Relaxed structures from a DFT study of one Cd atom on free-standing graphene with a single C vacancy whose 3 rim atoms are replaced by N

They can include metastable forms and reference structures, such as a clean host or a free molecule. Learned potentials proposed many of the starting structures, and made any amorphous part.

A slab (C68CdN3, net moment 1 μB), relaxed in r2SCAN+rVV10:
72
Lattice="14.7285 0 0 -7.3642 12.7552 0 0 0 14" pbc="T T F"
C -1.231 6.38 5.933
C 1.227 6.38 5.937
C -1.229 7.795 5.909
C 1.226 7.795 5.917
C -2.456 8.501 5.928
C -0.002 8.504 5.904
C 2.452 8.501 5.944
C -2.449 9.917 5.943
C -0.001 9.921 5.911
C -1.227 10.63 5.927
C 1.223 10.63 5.938
C 4.912 0 6.006
C 7.363 0.002 5.969
C 9.814 0 6.024
C 4.896 1.415 6.045
C 7.363 1.418 6.003
C 6.129 2.125 6.022
C 8.597 2.126 6.029
C 6.134 3.542 6.033
C 8.592 3.542 6.036
C 4.904 4.246 6.028
C 9.821 4.246 6.03
C -2.458 4.255 6.018
C -0.001 4.266 6.02
C 2.455 4.255 6.016
C 7.363 4.252 6.034
C -2.458 5.67 5.964
C -0.001 5.678 5.951
C 2.455 5.671 5.968
C 4.909 5.669 6.012
C 7.363 5.671 6.04
C 9.817 5.669 6.008
C 3.682 6.377 5.981
C 6.138 6.384 6.036
C 8.587 6.384 6.032
C 11.044 6.377 5.972
C -3.683 7.793 5.961
C 3.68 7.793 5.976
C 4.906 8.5 6.03
C 9.819 8.5 6.016
C 2.446 9.916 5.961
C -3.672 10.623 6.012
C 3.668 10.622 6.034
C -3.669 12.037 6.05
C -1.227 12.048 5.956
C 1.224 12.047 5.967
C 9.829 1.415 6.058
C 3.65 2.108 6.104
C 11.075 2.108 6.116
C 3.673 3.534 6.05
C 11.053 3.534 6.057
C -1.228 3.561 6.061
C 1.225 3.561 6.058
C 6.14 7.806 6.064
C 8.586 7.806 6.057
C 7.363 8.539 6.119
C -4.895 9.913 6.056
C 4.892 9.912 6.075
C 3.666 12.037 6.072
C 2.416 1.396 6.213
C 12.31 1.396 6.226
C -1.187 2.153 6.225
C 1.184 2.154 6.219
C 7.363 9.964 6.226
C -6.094 10.653 6.221
C 6.091 10.652 6.233
C -4.909 12.706 6.214
C 4.906 12.706 6.232
N -0.001 1.534 6.387
N -6.038 11.989 6.379
N 6.035 11.989 6.394
Cd 0.006 0.002 8.096
